Relaxed structures from a DFT study of these cases:
- dicarbonyl(methylcyclopentadienyl)(nitrosyl)molybdenum adsorbed on a full inhibitor layer of acetic acid (bound by AcOH → C2H3O2* + ½ H2; 7.4 per nm²) on bare W(110)
- the reaction [C2H3O2]* + Mo(MeCp)(CO)2(NO) → [C2H3O2]Mo(MeCp)(CO)(NO)* + CO (Mo(MeCp)(CO)2(NO) = dicarbonyl(methylcyclopentadienyl)(nitrosyl)molybdenum) at a full inhibitor layer of acetic acid (bound by AcOH → C2H3O2* + ½ H2; 7.4 per nm²) on bare W(110)
- the reaction Mo(MeCp)(CO)2(NO) → Mo(MeCp)(CO)(NO)* + CO* (Mo(MeCp)(CO)2(NO) = dicarbonyl(methylcyclopentadienyl)(nitrosyl)molybdenum) at a full inhibitor layer of acetic acid (bound by AcOH → C2H3O2* + ½ H2; 7.4 per nm²) on bare W(110)
- the reaction Mo(MeCp)(CO)2(NO) → O* + C8H7MoNO2* (Mo(MeCp)(CO)2(NO) = dicarbonyl(methylcyclopentadienyl)(nitrosyl)molybdenum) at a full inhibitor layer of acetic acid (bound by AcOH → C2H3O2* + ½ H2; 7.4 per nm²) on bare W(110)
- dicarbonyl(methylcyclopentadienyl)(nitrosyl)molybdenum adsorbed on a full inhibitor layer of acetic acid (bound by AcOH → C2H3O2* + ½ H2; 7.4 per nm²), less one molecule per cell, on bare W(110)
- the reaction Mo(MeCp)(CO)2(NO) → O* + C8H7MoNO2* (Mo(MeCp)(CO)2(NO) = dicarbonyl(methylcyclopentadienyl)(nitrosyl)molybdenum) at a full inhibitor layer of acetic acid (bound by AcOH → C2H3O2* + ½ H2; 7.4 per nm²), less one molecule per cell, on bare W(110)
- the reaction [C2H3O2]* + Mo(MeCp)(CO)2(NO) → [C2H3O2]Mo(MeCp)(CO)(NO)* + CO (Mo(MeCp)(CO)2(NO) = dicarbonyl(methylcyclopentadienyl)(nitrosyl)molybdenum) at a full inhibitor layer of acetic acid (bound by AcOH → C2H3O2* + ½ H2; 7.4 per nm²), less one molecule per cell, on bare W(110)
- the reaction Mo(MeCp)(CO)2(NO) → Mo(MeCp)(CO)(NO)* + CO* (Mo(MeCp)(CO)2(NO) = dicarbonyl(methylcyclopentadienyl)(nitrosyl)molybdenum) at a full inhibitor layer of acetic acid (bound by AcOH → C2H3O2* + ½ H2; 7.4 per nm²), less one molecule per cell, on bare W(110)

They can include metastable forms and reference structures, such as a clean host or a free molecule. Learned potentials proposed many of the starting structures, and made any amorphous part.

A slab (C28H37MoNO23W84), relaxed in r2SCAN+rVV10 with the first 42 atoms held:
174
Lattice="12.9382 0 0 -5.9863 11.47 0 0 0 30" pbc="T T F"
W 3.862 0.273 6
W 11.586 0.819 6
W 6.373 1.365 6
W 1.159 1.912 6
W 8.883 2.458 6
W 3.669 3.004 6
W -1.545 3.55 6
W 6.179 4.096 6
W 0.965 4.643 6
W 8.69 5.189 6
W 3.476 5.735 6
W -1.738 6.281 6
W 5.986 6.827 6
W 0.772 7.374 6
W 8.497 7.92 6
W 3.283 8.466 6
W -1.931 9.012 6
W 5.793 9.558 6
W 0.579 10.104 6
W -4.635 10.651 6
W 3.09 11.197 6
W 0 0 8.235
W 7.724 0.546 8.235
W 2.51 1.092 8.235
W 10.235 1.639 8.235
W 5.021 2.185 8.235
W -0.193 2.731 8.235
W 7.531 3.277 8.235
W 2.317 3.823 8.235
W 10.042 4.37 8.235
W 4.828 4.916 8.235
W -0.386 5.462 8.235
W 7.338 6.008 8.235
W 2.124 6.554 8.235
W -3.09 7.101 8.235
W 4.635 7.647 8.235
W -0.579 8.193 8.235
W 7.145 8.739 8.235
W 1.931 9.285 8.235
W -3.283 9.832 8.235
W 4.441 10.378 8.235
W -0.772 10.924 8.235
W 3.858 0.273 10.469
W 11.592 0.815 10.47
W 6.376 1.364 10.483
W 1.155 1.919 10.471
W 8.887 2.455 10.463
W 3.671 3.005 10.457
W -1.552 3.549 10.466
W 6.181 4.088 10.466
W 0.966 4.64 10.467
W 8.684 5.191 10.463
W 3.477 5.734 10.467
W -1.737 6.286 10.466
W 5.974 6.813 10.45
W 0.77 7.37 10.479
W 8.495 7.924 10.462
W 3.278 8.464 10.461
W -1.93 9.015 10.455
W 5.801 9.561 10.465
W 0.577 10.108 10.464
W -4.621 10.67 10.458
W 3.093 11.193 10.454
W 7.157 8.75 12.549
W 12.923 0 12.692
W 7.738 0.534 12.684
W 2.525 1.084 12.674
W 10.217 1.643 12.668
W 5.015 2.2 12.687
W -0.177 2.727 12.675
W 7.515 3.288 12.671
W 2.317 3.839 12.686
W 10.04 4.353 12.665
W 4.811 4.932 12.676
W -0.412 5.471 12.67
W 7.348 6.011 12.656
W 2.116 6.552 12.674
W -3.111 7.118 12.67
W 4.679 7.652 12.659
W -0.594 8.192 12.683
W 1.955 9.268 12.659
W -3.293 9.83 12.694
W 4.448 10.362 12.678
W -0.754 10.903 12.661
O 2.516 0.842 14.742
O 10.281 1.885 14.744
O 7.312 3.221 14.742
O 2.106 3.716 14.75
O 4.88 5.221 14.741
O -0.454 5.692 14.741
O -3.287 6.924 14.748
O 1.975 9.044 14.727
O 4.6 10.497 14.732
O -0.548 10.968 14.722
O 7.505 0.335 14.773
O 5.243 2.386 14.771
O 0.044 2.867 14.754
O 10.048 4.101 14.752
O 7.551 6.186 14.751
O 2.154 6.822 14.773
O 4.803 7.453 14.758
O -0.655 7.912 14.76
O -3.252 10.094 14.76
O 6.675 11.31 14.794
C 10.217 2.997 15.345
C 4.886 6.334 15.343
C 8.628 6.487 15.347
C -0.616 6.791 15.348
C 2.124 7.953 15.346
C 0.505 11.305 15.341
C 6.263 2.859 15.352
C 1.083 3.282 15.352
C 5.596 10.958 15.36
C -3.318 11.21 15.35
O 7.476 8.924 16.628
C 6.27 2.988 16.844
C 10.347 2.984 16.836
C 1.093 3.253 16.847
C 5.014 6.298 16.832
C 8.706 6.27 16.822
C -0.75 6.739 16.837
C 2.297 8.041 16.831
C 0.503 11.078 16.82
C 5.437 11.082 16.841
C -3.225 11.248 16.839
H 10.515 0.182 17.035
H 8.998 5.232 16.987
H 3.164 8.674 17.03
H 0.115 10.077 17.009
H 11.137 2.295 17.125
H 6.739 3.932 17.117
H 5.928 5.761 17.074
H -1.5 5.993 17.094
H 3.3 0.672 17.151
H 0.897 2.236 17.193
H 5.261 2.928 17.247
H 2.054 3.592 17.226
H 0.294 3.892 17.228
H 10.578 3.976 17.215
H 5.055 7.3 17.25
H -1.036 7.707 17.242
H -2.74 10.349 17.213
H 1.502 11.189 17.237
H 12.283 0.093 17.302
H 5.801 0.304 17.301
H 6.883 2.192 17.272
H 9.41 2.636 17.281
H 4.185 5.733 17.261
H 0.193 6.415 17.279
H 7.739 6.432 17.287
H -3.497 6.929 17.275
H 2.435 7.059 17.273
H 1.431 8.524 17.28
H 5.301 10.091 17.278
H -4.234 11.3 17.254
N 7.54 8.934 17.799
H 6.428 6.026 19.341
O -2.195 8.802 19.594
C -3.35 8.857 19.591
Mo 7.625 8.861 19.621
H 4.66 8.012 19.79
C -5.261 10.823 19.798
O 0.727 0.503 19.915
C 6.519 6.799 20.09
H 8.981 5.502 20.216
C 5.581 7.845 20.329
C 7.589 6.923 21.013
C 8.735 5.977 21.166
C 6.073 8.624 21.405
H -3.312 6.486 21.532
C 7.307 8.06 21.832
H 5.594 9.493 21.828
H 8.483 5.189 21.881
H 7.922 8.416 22.645

A slab (C28H37MoNO23W84), relaxed in r2SCAN+rVV10 with the first 42 atoms held:
174
Lattice="12.9382 0 0 -5.9863 11.47 0 0 0 30" pbc="T T F"
W 3.862 0.273 6
W 11.586 0.819 6
W 6.373 1.365 6
W 1.159 1.912 6
W 8.883 2.458 6
W 3.669 3.004 6
W -1.545 3.55 6
W 6.179 4.096 6
W 0.965 4.643 6
W 8.69 5.189 6
W 3.476 5.735 6
W -1.738 6.281 6
W 5.986 6.827 6
W 0.772 7.374 6
W 8.497 7.92 6
W 3.283 8.466 6
W -1.931 9.012 6
W 5.793 9.558 6
W 0.579 10.104 6
W -4.635 10.651 6
W 3.09 11.197 6
W 0 0 8.235
W 7.724 0.546 8.235
W 2.51 1.092 8.235
W 10.235 1.639 8.235
W 5.021 2.185 8.235
W -0.193 2.731 8.235
W 7.531 3.277 8.235
W 2.317 3.823 8.235
W 10.042 4.37 8.235
W 4.828 4.916 8.235
W -0.386 5.462 8.235
W 7.338 6.008 8.235
W 2.124 6.554 8.235
W -3.09 7.101 8.235
W 4.635 7.647 8.235
W -0.579 8.193 8.235
W 7.145 8.739 8.235
W 1.931 9.285 8.235
W -3.283 9.832 8.235
W 4.441 10.378 8.235
W -0.772 10.924 8.235
W 3.858 0.274 10.469
W 11.591 0.816 10.47
W 6.375 1.364 10.485
W 1.156 1.919 10.473
W 8.887 2.456 10.466
W 3.67 3.005 10.46
W -1.552 3.548 10.466
W 6.179 4.088 10.467
W 0.967 4.639 10.468
W 8.683 5.189 10.461
W 3.478 5.734 10.468
W -1.735 6.283 10.462
W 5.973 6.811 10.451
W 0.772 7.37 10.479
W 8.495 7.923 10.456
W 3.278 8.465 10.464
W -1.928 9.015 10.452
W 5.798 9.562 10.464
W 0.578 10.109 10.465
W -4.62 10.672 10.454
W 3.093 11.194 10.458
W 7.153 8.75 12.534
W -3.108 7.113 12.65
W 12.929 0 12.682
W 7.735 0.534 12.687
W 2.528 1.077 12.683
W 10.218 1.647 12.676
W 5.012 2.199 12.687
W -0.181 2.725 12.679
W 7.511 3.294 12.673
W 2.316 3.836 12.688
W 10.035 4.361 12.669
W 4.812 4.936 12.682
W -0.414 5.468 12.665
W 7.345 6.012 12.657
W 2.117 6.55 12.674
W 4.676 7.653 12.664
W -0.59 8.192 12.679
W 1.958 9.268 12.667
W -3.292 9.831 12.685
W 4.449 10.368 12.684
W -0.756 10.9 12.665
O 7.299 3.225 14.746
O 4.889 5.229 14.75
O -0.472 5.684 14.735
O -3.295 7.021 14.723
O 1.969 9.03 14.737
O 4.624 10.508 14.75
O -0.552 10.965 14.728
O 7.498 0.338 14.772
O 2.515 0.813 14.761
O 10.236 1.901 14.751
O 5.233 2.386 14.769
O 0.04 2.857 14.761
O 2.103 3.706 14.752
O 9.991 4.119 14.75
O 7.53 6.323 14.752
O 2.139 6.808 14.764
O 4.792 7.459 14.761
O -0.664 7.906 14.758
O -3.297 10.059 14.757
O 6.722 11.262 14.773
C 10.095 3.008 15.346
C -0.658 6.781 15.34
C 8.568 6.762 15.333
C 0.498 11.313 15.345
C 6.249 2.861 15.353
C 1.081 3.271 15.354
C 4.884 6.342 15.354
C 2.093 7.932 15.35
C 5.653 10.911 15.362
C -3.366 11.171 15.36
C 6.246 3.006 16.843
C 10.071 3.002 16.842
C 1.092 3.249 16.85
C 5.011 6.321 16.844
C -0.901 6.711 16.814
C 8.501 7.05 16.8
C 2.197 7.988 16.842
C 0.497 11.115 16.828
C 5.622 10.931 16.856
C -3.341 11.155 16.855
H -1.734 6.026 16.98
H 7.612 7.646 17.014
H 0.117 10.117 17.041
H 6.552 4.021 17.092
H 6.014 5.982 17.1
H -3.551 7.588 17.121
H 3.018 8.655 17.111
H 12.159 0.323 17.233
H 2.91 0.666 17.243
H 9.636 2.074 17.21
H 0.758 2.273 17.205
H 11.099 3.069 17.209
H 2.091 3.464 17.224
H 9.513 3.862 17.208
H 0.393 4.002 17.222
H -1.139 7.689 17.225
H 6.099 10.027 17.245
H -2.639 10.399 17.206
H -4.336 10.884 17.222
H 4.593 10.954 17.208
H 1.494 11.241 17.243
H 5.792 0.351 17.292
H 6.981 2.326 17.279
H 5.259 2.802 17.254
H 4.302 5.607 17.265
H -0.026 6.3 17.321
H 2.363 6.999 17.26
H 4.862 7.307 17.27
H 1.284 8.411 17.259
H 8.413 6.121 17.37
H -2.132 5.063 19.041
H 8.08 4.417 19.091
O 6.161 8.431 19.241
O -2.308 8.497 19.49
N 6.995 7.887 19.871
C -3.202 7.963 19.991
H -1.77 3.741 20.149
C 8.235 4.703 20.121
C -2.102 4.781 20.093
H -1.353 5.399 20.589
C 9.497 4.93 20.736
Mo 8.248 6.988 20.835
H 6.156 4.764 20.941
C 7.218 4.87 21.105
C 9.253 5.246 22.1
C 7.843 5.209 22.328
C 8.247 8.351 22.26
H 10.011 5.459 22.838
O -4.695 9.12 23.118
H 7.348 5.386 23.27

A slab (C20H30O20W84), relaxed in r2SCAN+rVV10 with the first 42 atoms held:
154
Lattice="12.9382 0 0 -5.9863 11.47 0 0 0 25" pbc="T T F"
W 3.862 0.273 6
W 11.586 0.819 6
W 6.373 1.365 6
W 1.159 1.912 6
W 8.883 2.458 6
W 3.669 3.004 6
W -1.545 3.55 6
W 6.179 4.096 6
W 0.965 4.643 6
W 8.69 5.189 6
W 3.476 5.735 6
W -1.738 6.281 6
W 5.986 6.827 6
W 0.772 7.374 6
W 8.497 7.92 6
W 3.283 8.466 6
W -1.931 9.012 6
W 5.793 9.558 6
W 0.579 10.104 6
W -4.635 10.651 6
W 3.09 11.197 6
W 0 0 8.235
W 7.724 0.546 8.235
W 2.51 1.092 8.235
W 10.235 1.639 8.235
W 5.021 2.185 8.235
W -0.193 2.731 8.235
W 7.531 3.277 8.235
W 2.317 3.823 8.235
W 10.042 4.37 8.235
W 4.828 4.916 8.235
W -0.386 5.462 8.235
W 7.338 6.008 8.235
W 2.124 6.554 8.235
W -3.09 7.101 8.235
W 4.635 7.647 8.235
W -0.579 8.193 8.235
W 7.145 8.739 8.235
W 1.931 9.285 8.235
W -3.283 9.832 8.235
W 4.441 10.378 8.235
W -0.772 10.924 8.235
W 3.859 0.273 10.469
W 11.591 0.817 10.47
W 6.375 1.364 10.484
W 1.156 1.919 10.472
W 8.887 2.456 10.467
W 3.671 3.004 10.459
W -1.552 3.548 10.467
W 6.18 4.088 10.467
W 0.967 4.639 10.468
W 8.683 5.189 10.462
W 3.478 5.734 10.467
W -1.736 6.283 10.464
W 5.973 6.812 10.451
W 0.771 7.37 10.479
W 8.495 7.923 10.457
W 3.278 8.465 10.464
W -1.928 9.014 10.453
W 5.798 9.562 10.463
W 0.578 10.109 10.465
W -4.62 10.671 10.454
W 3.092 11.194 10.458
W 7.153 8.75 12.535
W 12.93 0 12.68
W 7.737 0.534 12.685
W 2.528 1.079 12.678
W 10.219 1.647 12.677
W 5.012 2.199 12.686
W -0.18 2.724 12.679
W 7.51 3.293 12.673
W 2.316 3.836 12.686
W 10.035 4.36 12.672
W 4.812 4.936 12.679
W -0.414 5.467 12.667
W 7.344 6.012 12.657
W 2.116 6.55 12.672
W -3.11 7.113 12.655
W 4.675 7.653 12.663
W -0.592 8.191 12.682
W 1.957 9.268 12.666
W -3.292 9.831 12.685
W 4.449 10.368 12.683
W -0.755 10.901 12.664
O 7.298 3.224 14.746
O -0.473 5.681 14.74
O -3.298 7.016 14.735
O 1.968 9.029 14.739
O -0.55 10.967 14.73
O 7.502 0.338 14.773
O 2.517 0.821 14.759
O 10.239 1.9 14.753
O 5.232 2.384 14.769
O 0.044 2.855 14.762
O 2.106 3.709 14.752
O 9.99 4.117 14.756
O 4.882 5.228 14.751
O 7.529 6.31 14.76
O 2.137 6.806 14.765
O 4.79 7.459 14.766
O -0.665 7.903 14.766
O -3.294 10.066 14.763
O 4.624 10.507 14.753
O 6.724 11.262 14.778
C 8.568 6.743 15.341
C -0.657 6.777 15.345
C 2.093 7.93 15.349
C 0.501 11.313 15.344
C 6.249 2.857 15.353
C 10.096 3.006 15.351
C 1.085 3.27 15.353
C 4.879 6.339 15.354
C 5.655 10.908 15.362
C -3.361 11.181 15.358
C 6.247 2.994 16.843
C 10.076 2.992 16.847
C 1.1 3.247 16.849
C 5.006 6.313 16.845
C -0.887 6.706 16.823
C 8.498 7.016 16.814
C 2.198 7.988 16.841
C 0.502 11.113 16.828
C 5.623 10.927 16.86
C -3.33 11.175 16.854
H -1.711 6.014 17.007
H 7.611 7.617 17.022
H 0.127 10.111 17.036
H 6.56 4.004 17.104
H 6.006 5.962 17.096
H -3.553 7.551 17.14
H 3.017 8.659 17.106
H 12.155 0.321 17.237
H 2.93 0.687 17.234
H 9.643 2.059 17.205
H 0.767 2.27 17.204
H 11.105 3.054 17.21
H 2.1 3.462 17.22
H 9.518 3.845 17.228
H 0.401 3.998 17.224
H -1.125 7.687 17.228
H 6.108 10.023 17.241
H -2.628 10.418 17.202
H -4.324 10.914 17.226
H 4.593 10.946 17.209
H 1.5 11.241 17.241
H 5.797 0.347 17.294
H 6.98 2.31 17.274
H 5.259 2.792 17.253
H 4.292 5.604 17.266
H -0.002 6.306 17.32
H 2.366 7 17.261
H 4.859 7.302 17.27
H 1.285 8.41 17.259
H 8.404 6.082 17.373

A slab (C28H37MoNO23W84), relaxed in r2SCAN+rVV10 with the first 42 atoms held:
174
Lattice="12.9382 0 0 -5.9863 11.47 0 0 0 30" pbc="T T F"
W 3.862 0.273 6
W 11.586 0.819 6
W 6.373 1.365 6
W 1.159 1.912 6
W 8.883 2.458 6
W 3.669 3.004 6
W -1.545 3.55 6
W 6.179 4.096 6
W 0.965 4.643 6
W 8.69 5.189 6
W 3.476 5.735 6
W -1.738 6.281 6
W 5.986 6.827 6
W 0.772 7.374 6
W 8.497 7.92 6
W 3.283 8.466 6
W -1.931 9.012 6
W 5.793 9.558 6
W 0.579 10.104 6
W -4.635 10.651 6
W 3.09 11.197 6
W 0 0 8.235
W 7.724 0.546 8.235
W 2.51 1.092 8.235
W 10.235 1.639 8.235
W 5.021 2.185 8.235
W -0.193 2.731 8.235
W 7.531 3.277 8.235
W 2.317 3.823 8.235
W 10.042 4.37 8.235
W 4.828 4.916 8.235
W -0.386 5.462 8.235
W 7.338 6.008 8.235
W 2.124 6.554 8.235
W -3.09 7.101 8.235
W 4.635 7.647 8.235
W -0.579 8.193 8.235
W 7.145 8.739 8.235
W 1.931 9.285 8.235
W -3.283 9.832 8.235
W 4.441 10.378 8.235
W -0.772 10.924 8.235
W -1.927 9.011 10.447
W 3.855 0.275 10.463
W 11.588 0.817 10.465
W 6.37 1.364 10.48
W 1.159 1.92 10.466
W 8.885 2.456 10.457
W 3.669 3.004 10.453
W -1.549 3.549 10.459
W 6.178 4.088 10.461
W 0.971 4.638 10.464
W 8.686 5.19 10.458
W 3.48 5.734 10.463
W -1.729 6.279 10.464
W 5.995 6.852 10.478
W 0.773 7.37 10.474
W 8.505 7.915 10.45
W 3.277 8.469 10.458
W 5.786 9.568 10.457
W 0.577 10.108 10.461
W -4.642 10.633 10.483
W 3.086 11.197 10.457
W -3.104 7.111 12.646
W -0.021 0.042 12.667
W 7.734 0.534 12.68
W 2.53 1.092 12.677
W 10.215 1.649 12.658
W 5.01 2.193 12.686
W -0.182 2.744 12.674
W 7.515 3.274 12.661
W 2.318 3.838 12.688
W 10.038 4.358 12.657
W 4.809 4.919 12.669
W -0.412 5.468 12.665
W 7.358 5.982 12.651
W 2.111 6.55 12.668
W 4.661 7.65 12.653
W -0.594 8.19 12.673
W 1.961 9.268 12.66
W -3.265 9.835 12.667
W 4.444 10.367 12.675
W -0.752 10.901 12.662
W 7.161 8.755 12.922
O 2.5 0.827 14.749
O 10.237 1.897 14.729
O 0.034 2.893 14.745
O 7.309 3.191 14.725
O 2.106 3.713 14.748
O 9.994 4.113 14.737
O 4.892 5.192 14.73
O -0.48 5.692 14.73
O 7.581 6.076 14.734
O -3.318 6.97 14.709
O 4.728 7.413 14.73
O 7.183 8.77 14.651
O 1.979 9.029 14.728
O -3.222 10.086 14.719
O 4.657 10.525 14.723
O -0.538 10.969 14.72
O 6.682 11.456 14.74
O 7.516 0.33 14.762
O 5.235 2.378 14.762
O 2.119 6.805 14.757
O -0.678 7.912 14.751
C 6.258 2.847 15.341
C 10.099 3.001 15.333
C 1.075 3.293 15.347
C 4.868 6.31 15.328
C 8.573 6.603 15.32
C -0.663 6.788 15.337
C 2.1 7.931 15.342
C 5.667 10.986 15.336
C -3.359 11.179 15.337
C 0.514 11.31 15.338
C 6.262 3.004 16.828
C 10.083 2.976 16.828
C 1.075 3.275 16.841
C 5.023 6.302 16.813
C -0.866 6.722 16.817
C 8.497 6.826 16.793
C 2.242 7.992 16.83
C 5.653 10.953 16.826
C -3.383 11.129 16.829
C 0.513 11.107 16.819
H -1.647 5.99 17.028
H 7.67 7.507 16.998
H 0.144 10.103 17.024
H 6.638 3.998 17.067
H 6.018 5.933 17.05
H 3.09 8.637 17.069
H -4.342 10.711 17.148
H 12.251 0.285 17.235
H 9.535 2.1 17.174
H 0.772 2.287 17.192
H 5.263 2.863 17.237
H 11.112 2.888 17.186
H 2.062 3.523 17.224
H 9.644 3.888 17.226
H 0.344 3.999 17.208
H 2.392 7 17.246
H -3.522 7.268 17.163
H 4.923 7.301 17.229
H -1.149 7.694 17.216
H 6.068 9.999 17.167
H -2.6 10.455 17.179
H 4.63 11.029 17.192
H 1.509 11.242 17.236
H 5.798 0.333 17.284
H 2.731 0.652 17.254
H 6.953 2.284 17.272
H 4.298 5.613 17.252
H 8.301 5.885 17.314
H 0.047 6.376 17.303
H 1.354 8.442 17.271
N 6.528 8.523 19.276
H 5.932 4.595 19.352
H 4 6.471 19.534
O -3.321 6.52 19.967
C 5.689 5.179 20.226
C 8.531 6.835 20.163
C 4.651 6.142 20.33
Mo 6.615 7.371 20.499
C 6.251 5.01 21.534
C 4.656 6.638 21.664
H 7.06 4.339 21.785
C 7.217 8.632 21.948
H 3.968 7.362 22.075
C 5.624 5.89 22.418
O 7.533 9.355 22.781
C 5.891 6.04 23.878
H 6.866 5.633 24.147
H 5.86 7.086 24.187
H 5.135 5.508 24.462

A slab (C28H37MoNO23W84), relaxed in r2SCAN+rVV10 with the first 42 atoms held:
174
Lattice="12.9382 0 0 -5.9863 11.47 0 0 0 30" pbc="T T F"
W 3.862 0.273 6
W 11.586 0.819 6
W 6.373 1.365 6
W 1.159 1.912 6
W 8.883 2.458 6
W 3.669 3.004 6
W -1.545 3.55 6
W 6.179 4.096 6
W 0.965 4.643 6
W 8.69 5.189 6
W 3.476 5.735 6
W -1.738 6.281 6
W 5.986 6.827 6
W 0.772 7.374 6
W 8.497 7.92 6
W 3.283 8.466 6
W -1.931 9.012 6
W 5.793 9.558 6
W 0.579 10.104 6
W -4.635 10.651 6
W 3.09 11.197 6
W 0 0 8.235
W 7.724 0.546 8.235
W 2.51 1.092 8.235
W 10.235 1.639 8.235
W 5.021 2.185 8.235
W -0.193 2.731 8.235
W 7.531 3.277 8.235
W 2.317 3.823 8.235
W 10.042 4.37 8.235
W 4.828 4.916 8.235
W -0.386 5.462 8.235
W 7.338 6.008 8.235
W 2.124 6.554 8.235
W -3.09 7.101 8.235
W 4.635 7.647 8.235
W -0.579 8.193 8.235
W 7.145 8.739 8.235
W 1.931 9.285 8.235
W -3.283 9.832 8.235
W 4.441 10.378 8.235
W -0.772 10.924 8.235
W 8.889 2.456 10.449
W -1.931 9.02 10.448
W -4.655 10.672 10.436
W 3.086 11.191 10.438
W 3.859 0.279 10.482
W 11.593 0.812 10.459
W 6.365 1.358 10.48
W 1.165 1.917 10.48
W 3.669 2.997 10.469
W -1.547 3.552 10.455
W 6.179 4.088 10.462
W 0.975 4.635 10.468
W 8.695 5.201 10.456
W 3.481 5.728 10.474
W -1.723 6.299 10.481
W 5.985 6.827 10.461
W 0.785 7.361 10.471
W 8.495 7.919 10.471
W 3.279 8.463 10.455
W 5.796 9.553 10.461
W 0.562 10.097 10.493
W 10.225 1.642 12.641
W 7.535 3.285 12.638
W 10.055 4.356 12.649
W 7.372 5.997 12.638
W 4.684 7.639 12.65
W -3.351 9.884 12.569
W 4.447 10.358 12.645
W 12.907 0.006 12.67
W 7.757 0.539 12.653
W 2.527 1.094 12.744
W 5.027 2.188 12.693
W -0.19 2.717 12.658
W 2.301 3.843 12.705
W 4.804 4.92 12.681
W -0.4 5.445 12.672
W 2.117 6.558 12.663
W -3.075 7.101 12.699
W 7.165 8.731 12.693
W 1.974 9.272 12.668
W -0.724 10.915 12.743
W -0.54 8.152 12.803
C -1.954 9.159 13.873
O 7.707 0.422 14.712
O 10.257 1.87 14.703
O 5.342 2.431 14.728
O -0.029 2.839 14.717
O 7.407 3.238 14.724
O 10.054 4.082 14.723
O 4.899 5.206 14.745
O 7.567 6.008 14.697
O 4.822 7.431 14.728
O 2.091 9.052 14.727
O 4.568 10.488 14.674
O 6.57 11.449 14.739
O 2.346 0.865 14.78
O 1.989 3.78 14.781
O -0.395 5.519 14.757
O -3.291 6.795 14.776
O 2.238 6.827 14.763
O 7.252 8.749 14.803
O -2.647 9.55 14.837
O -0.322 7.731 14.944
O -0.352 11.091 14.858
C 6.356 2.887 15.332
C 10.179 2.974 15.317
C 4.944 6.328 15.335
C 8.637 6.271 15.323
C 2.253 7.957 15.339
C 5.515 11.05 15.306
C 0.945 3.344 15.352
C -0.341 6.579 15.445
C 0.747 11.427 15.377
N 7.791 9.069 15.861
C 2.398 0.901 16.039
H 3.551 2.703 16.115
H 4.339 1.235 16.65
C 3.403 1.793 16.685
O 1.663 0.217 16.818
C 10.241 2.945 16.81
C 6.303 3.03 16.822
C 0.823 3.39 16.842
C 8.657 5.918 16.768
C 5.18 6.333 16.811
H -2.42 7.734 16.8
C 2.489 8.035 16.813
C 0.962 11.23 16.845
C 5.278 11.23 16.763
H 10.33 0.31 16.87
H 8.241 4.922 16.874
C -0.246 6.436 16.934
H 6.122 5.829 17.007
H 3.295 8.745 17.001
H -1.42 10.155 16.958
H 1.055 10.162 17.024
H 11.09 2.345 17.125
H 5.498 3.713 17.085
H -0.112 3.877 17.098
H 7.862 0.255 17.167
H 0.777 2.374 17.239
H 9.337 2.469 17.201
H 7.246 3.403 17.208
H 10.324 3.946 17.217
H 9.663 5.943 17.17
H 0.701 5.959 17.177
H 2.736 7.064 17.226
H 5.224 7.345 17.203
H 5.124 10.253 17.217
H 12.09 0.265 17.255
H 6.085 2.081 17.302
H 1.658 3.921 17.291
H -1.045 5.791 17.301
H 4.397 5.766 17.319
H 8.034 6.624 17.316
H 1.596 8.403 17.315
Mo -4.375 9.656 17.346
H 6.099 0.101 17.432
H -0.309 7.399 17.426
C -2.57 8.387 17.641
H 3.134 1.989 17.718
C -2.015 9.698 17.733
C 7.006 9.416 18.457
C -3.375 8.167 18.8
H 4.557 0.696 18.889
C -2.461 10.279 18.953
H 9.064 7.259 19.096
O 6.148 9.092 19.179
C 3.891 0.133 19.537
C -3.297 9.352 19.594
H 3.008 0.746 19.728
H -3.801 9.51 20.537
H -1.587 11.453 20.493
